Relaxed structures from a DFT study of CH3CH2O adsorbed on Rh(111)

They can include metastable forms and reference structures, such as a clean host or a free molecule. Learned potentials proposed many of the starting structures, and made any amorphous part.

A slab (C2H5ORh64), relaxed in rev-vdW-DF2 with the first 32 atoms held:
72
Lattice="10.7803 0 0 -5.3901 9.336 0 0 0 25" pbc="T T F"
Rh 0 1.556 6
Rh 2.695 1.556 6
Rh 5.39 1.556 6
Rh 8.085 1.556 6
Rh -1.347 3.89 6
Rh 1.347 3.89 6
Rh 4.043 3.89 6
Rh 6.738 3.89 6
Rh -2.695 6.224 6
Rh 0 6.224 6
Rh 2.695 6.224 6
Rh 5.39 6.224 6
Rh -4.043 8.558 6
Rh -1.348 8.558 6
Rh 1.348 8.558 6
Rh 4.043 8.558 6
Rh 1.347 0.778 8.2
Rh 4.043 0.778 8.2
Rh 6.738 0.778 8.2
Rh 9.433 0.778 8.2
Rh 0 3.112 8.2
Rh 2.695 3.112 8.2
Rh 5.39 3.112 8.2
Rh 8.085 3.112 8.2
Rh -1.347 5.446 8.2
Rh 1.347 5.446 8.2
Rh 4.043 5.446 8.2
Rh 6.738 5.446 8.2
Rh -2.695 7.78 8.2
Rh 0 7.78 8.2
Rh 2.695 7.78 8.2
Rh 5.39 7.78 8.2
Rh 2.691 0.003 10.356
Rh 5.385 0.003 10.355
Rh 8.079 0.003 10.365
Rh 10.775 0.001 10.363
Rh 1.365 2.324 10.4
Rh 4.038 2.336 10.357
Rh 6.712 2.324 10.404
Rh 9.429 2.338 10.363
Rh -0.005 4.669 10.363
Rh 2.692 4.672 10.363
Rh 5.384 4.67 10.366
Rh 8.081 4.671 10.361
Rh -1.352 7.029 10.402
Rh 1.342 7.006 10.365
Rh 4.038 7.005 10.366
Rh 6.732 7.006 10.366
Rh -0.017 1.561 12.534
Rh 8.088 1.56 12.534
Rh -1.354 3.894 12.531
Rh 1.335 3.902 12.534
Rh 4.033 3.932 12.528
Rh 6.736 3.899 12.532
Rh -2.704 6.221 12.531
Rh -0.003 6.22 12.534
Rh 2.686 6.227 12.533
Rh 5.387 6.225 12.533
Rh -4.085 8.545 12.528
Rh 1.375 8.542 12.529
Rh 4.035 8.564 12.533
Rh 2.651 1.58 12.57
Rh 5.417 1.577 12.568
Rh -1.353 8.525 12.566
O 4.031 0.787 13.981
C 4.01 0.774 15.427
H 1.865 0.555 15.583
H -2.622 8.347 15.576
H 4.94 0.278 15.752
H 4.034 1.826 15.754
C 2.781 0.053 15.932
H 2.779 0.047 17.032

A slab (C2H5ORh64), relaxed in rev-vdW-DF2 with the first 32 atoms held:
72
Lattice="10.7803 0 0 -5.3901 9.336 0 0 0 25" pbc="T T F"
Rh 0 1.556 6
Rh 2.695 1.556 6
Rh 5.39 1.556 6
Rh 8.085 1.556 6
Rh -1.347 3.89 6
Rh 1.347 3.89 6
Rh 4.043 3.89 6
Rh 6.738 3.89 6
Rh -2.695 6.224 6
Rh 0 6.224 6
Rh 2.695 6.224 6
Rh 5.39 6.224 6
Rh -4.043 8.558 6
Rh -1.348 8.558 6
Rh 1.348 8.558 6
Rh 4.043 8.558 6
Rh 1.347 0.778 8.2
Rh 4.043 0.778 8.2
Rh 6.738 0.778 8.2
Rh 9.433 0.778 8.2
Rh 0 3.112 8.2
Rh 2.695 3.112 8.2
Rh 5.39 3.112 8.2
Rh 8.085 3.112 8.2
Rh -1.347 5.446 8.2
Rh 1.347 5.446 8.2
Rh 4.043 5.446 8.2
Rh 6.738 5.446 8.2
Rh -2.695 7.78 8.2
Rh 0 7.78 8.2
Rh 2.695 7.78 8.2
Rh 5.39 7.78 8.2
Rh 2.69 0.003 10.361
Rh 5.385 0.001 10.363
Rh 8.082 0.004 10.363
Rh 10.774 0.002 10.366
Rh 1.342 2.339 10.366
Rh 6.732 2.338 10.365
Rh 9.428 2.337 10.366
Rh 4.038 2.361 10.403
Rh -0.005 4.669 10.363
Rh 2.691 4.671 10.357
Rh 5.385 4.671 10.355
Rh 8.079 4.67 10.365
Rh -1.352 7.006 10.363
Rh 1.365 6.992 10.4
Rh 4.038 7.004 10.357
Rh 6.712 6.993 10.402
Rh -0.002 1.557 12.533
Rh 2.687 1.554 12.532
Rh 5.387 1.552 12.533
Rh 8.076 1.558 12.533
Rh -1.354 3.897 12.533
Rh 1.306 3.877 12.528
Rh 6.766 3.874 12.528
Rh -2.693 6.229 12.533
Rh -0.017 6.229 12.534
Rh -4.045 8.566 12.532
Rh -1.355 8.562 12.532
Rh 1.334 8.57 12.534
Rh 4.033 8.6 12.528
Rh 4.038 3.857 12.567
Rh 2.651 6.25 12.572
Rh 5.416 6.245 12.567
O 4.024 5.458 13.981
C 4.036 5.454 15.427
H 5.289 3.7 15.595
H 6.182 5.25 15.59
H 4.005 6.508 15.747
H 3.109 4.954 15.751
C 5.269 4.745 15.941
H 5.269 4.749 17.042

A slab (C2H5ORh64), relaxed in rev-vdW-DF2 with the first 32 atoms held:
72
Lattice="10.7803 0 0 -5.3901 9.336 0 0 0 25" pbc="T T F"
Rh 0 1.556 6
Rh 2.695 1.556 6
Rh 5.39 1.556 6
Rh 8.085 1.556 6
Rh -1.347 3.89 6
Rh 1.347 3.89 6
Rh 4.043 3.89 6
Rh 6.738 3.89 6
Rh -2.695 6.224 6
Rh 0 6.224 6
Rh 2.695 6.224 6
Rh 5.39 6.224 6
Rh -4.043 8.558 6
Rh -1.348 8.558 6
Rh 1.348 8.558 6
Rh 4.043 8.558 6
Rh 1.347 0.778 8.2
Rh 4.043 0.778 8.2
Rh 6.738 0.778 8.2
Rh 9.433 0.778 8.2
Rh 0 3.112 8.2
Rh 2.695 3.112 8.2
Rh 5.39 3.112 8.2
Rh 8.085 3.112 8.2
Rh -1.347 5.446 8.2
Rh 1.347 5.446 8.2
Rh 4.043 5.446 8.2
Rh 6.738 5.446 8.2
Rh -2.695 7.78 8.2
Rh 0 7.78 8.2
Rh 2.695 7.78 8.2
Rh 5.39 7.78 8.2
Rh 2.69 0.005 10.366
Rh 5.386 0.027 10.404
Rh 8.08 0.004 10.365
Rh 10.776 0.003 10.366
Rh 1.343 2.335 10.363
Rh 4.038 2.337 10.357
Rh 6.732 2.337 10.355
Rh 9.426 2.337 10.366
Rh -0.004 4.672 10.363
Rh 2.712 4.658 10.399
Rh 5.385 4.67 10.356
Rh 8.06 4.658 10.402
Rh -1.352 7.005 10.361
Rh 1.342 7.003 10.363
Rh 4.04 7.006 10.363
Rh 6.731 7.004 10.365
Rh 2.654 1.543 12.528
Rh 8.113 1.54 12.529
Rh -0.007 1.563 12.533
Rh -1.346 3.895 12.534
Rh 1.331 3.895 12.534
Rh -2.697 6.233 12.531
Rh -0.006 6.228 12.532
Rh 2.682 6.236 12.533
Rh 5.38 6.267 12.528
Rh -4.045 8.56 12.533
Rh -1.356 8.555 12.532
Rh 1.345 8.554 12.534
Rh 4.033 8.561 12.533
Rh 5.385 1.522 12.568
Rh 4 3.916 12.57
Rh 6.763 3.912 12.567
O 5.375 3.118 13.982
C 5.37 3.144 15.427
H 4.473 5.105 15.573
H 6.262 5.108 15.581
H 4.472 2.592 15.751
H 6.266 2.594 15.757
C 5.367 4.57 15.93
H 5.362 4.577 17.031

A slab (C2H5ORh64), relaxed in rev-vdW-DF2 with the first 32 atoms held:
72
Lattice="10.7803 0 0 -5.3901 9.336 0 0 0 25" pbc="T T F"
Rh 0 1.556 6
Rh 2.695 1.556 6
Rh 5.39 1.556 6
Rh 8.085 1.556 6
Rh -1.347 3.89 6
Rh 1.347 3.89 6
Rh 4.043 3.89 6
Rh 6.738 3.89 6
Rh -2.695 6.224 6
Rh 0 6.224 6
Rh 2.695 6.224 6
Rh 5.39 6.224 6
Rh -4.043 8.558 6
Rh -1.348 8.558 6
Rh 1.348 8.558 6
Rh 4.043 8.558 6
Rh 1.347 0.778 8.2
Rh 4.043 0.778 8.2
Rh 6.738 0.778 8.2
Rh 9.433 0.778 8.2
Rh 0 3.112 8.2
Rh 2.695 3.112 8.2
Rh 5.39 3.112 8.2
Rh 8.085 3.112 8.2
Rh -1.347 5.446 8.2
Rh 1.347 5.446 8.2
Rh 4.043 5.446 8.2
Rh 6.738 5.446 8.2
Rh -2.695 7.78 8.2
Rh 0 7.78 8.2
Rh 2.695 7.78 8.2
Rh 5.39 7.78 8.2
Rh 2.69 0.027 10.402
Rh 5.385 0.004 10.365
Rh 8.081 0.003 10.366
Rh 10.775 0.005 10.366
Rh 1.343 2.337 10.357
Rh 4.037 2.337 10.355
Rh 6.731 2.336 10.366
Rh 9.428 2.335 10.363
Rh 0.018 4.658 10.4
Rh 2.69 4.67 10.357
Rh 5.365 4.659 10.402
Rh 8.081 4.672 10.363
Rh -1.353 7.003 10.363
Rh 1.344 7.006 10.363
Rh 4.036 7.004 10.366
Rh 6.733 7.005 10.361
Rh -0.042 1.543 12.528
Rh 5.418 1.54 12.528
Rh 8.079 1.562 12.533
Rh -1.365 3.895 12.534
Rh 6.739 3.895 12.534
Rh -2.702 6.228 12.532
Rh -0.013 6.237 12.534
Rh 5.388 6.232 12.532
Rh 2.685 6.266 12.528
Rh -4.051 8.556 12.531
Rh -1.351 8.554 12.533
Rh 1.339 8.56 12.533
Rh 4.04 8.559 12.533
Rh 2.69 1.523 12.567
Rh 1.303 3.916 12.572
Rh 4.069 3.911 12.567
O 2.675 3.124 13.981
C 2.684 3.118 15.427
H 3.952 1.375 15.594
H 4.832 2.933 15.594
H 1.76 2.609 15.748
H 2.643 4.171 15.748
C 3.922 2.419 15.943
H 3.919 2.421 17.043

A slab (C2H5ORh64), relaxed in rev-vdW-DF2 with the first 32 atoms held:
72
Lattice="10.7803 0 0 -5.3901 9.336 0 0 0 25" pbc="T T F"
Rh 0 1.556 6
Rh 2.695 1.556 6
Rh 5.39 1.556 6
Rh 8.085 1.556 6
Rh -1.347 3.89 6
Rh 1.347 3.89 6
Rh 4.043 3.89 6
Rh 6.738 3.89 6
Rh -2.695 6.224 6
Rh 0 6.224 6
Rh 2.695 6.224 6
Rh 5.39 6.224 6
Rh -4.043 8.558 6
Rh -1.348 8.558 6
Rh 1.348 8.558 6
Rh 4.043 8.558 6
Rh 1.347 0.778 8.2
Rh 4.043 0.778 8.2
Rh 6.738 0.778 8.2
Rh 9.433 0.778 8.2
Rh 0 3.112 8.2
Rh 2.695 3.112 8.2
Rh 5.39 3.112 8.2
Rh 8.085 3.112 8.2
Rh -1.347 5.446 8.2
Rh 1.347 5.446 8.2
Rh 4.043 5.446 8.2
Rh 6.738 5.446 8.2
Rh -2.695 7.78 8.2
Rh 0 7.78 8.2
Rh 2.695 7.78 8.2
Rh 5.39 7.78 8.2
Rh 2.69 0.003 10.355
Rh 5.384 0.003 10.365
Rh 8.08 0.001 10.363
Rh 10.776 0.003 10.357
Rh -1.33 2.324 10.4
Rh 1.342 2.336 10.357
Rh 4.017 2.325 10.402
Rh 6.734 2.338 10.363
Rh -0.004 4.672 10.363
Rh 2.688 4.67 10.366
Rh 5.385 4.671 10.361
Rh 8.08 4.669 10.363
Rh -4.047 7.029 10.403
Rh -1.353 7.006 10.365
Rh 1.343 7.005 10.366
Rh 4.037 7.007 10.366
Rh 5.392 1.561 12.533
Rh 8.068 1.561 12.534
Rh -1.361 3.902 12.534
Rh 1.338 3.932 12.528
Rh 4.04 3.898 12.532
Rh 6.731 3.894 12.532
Rh -2.698 6.22 12.534
Rh -0.009 6.226 12.533
Rh 2.693 6.225 12.533
Rh 5.382 6.222 12.532
Rh -1.32 8.542 12.528
Rh 4.001 8.545 12.528
Rh 1.341 8.565 12.533
Rh -0.045 1.581 12.571
Rh 2.721 1.577 12.567
Rh -4.047 8.525 12.567
O 1.327 0.789 13.981
C 1.335 0.784 15.427
H 3.483 0.614 15.598
H -2.774 8.386 15.595
H 0.414 0.269 15.747
H 1.286 1.837 15.748
C 2.577 0.093 15.944
H 2.572 0.094 17.045
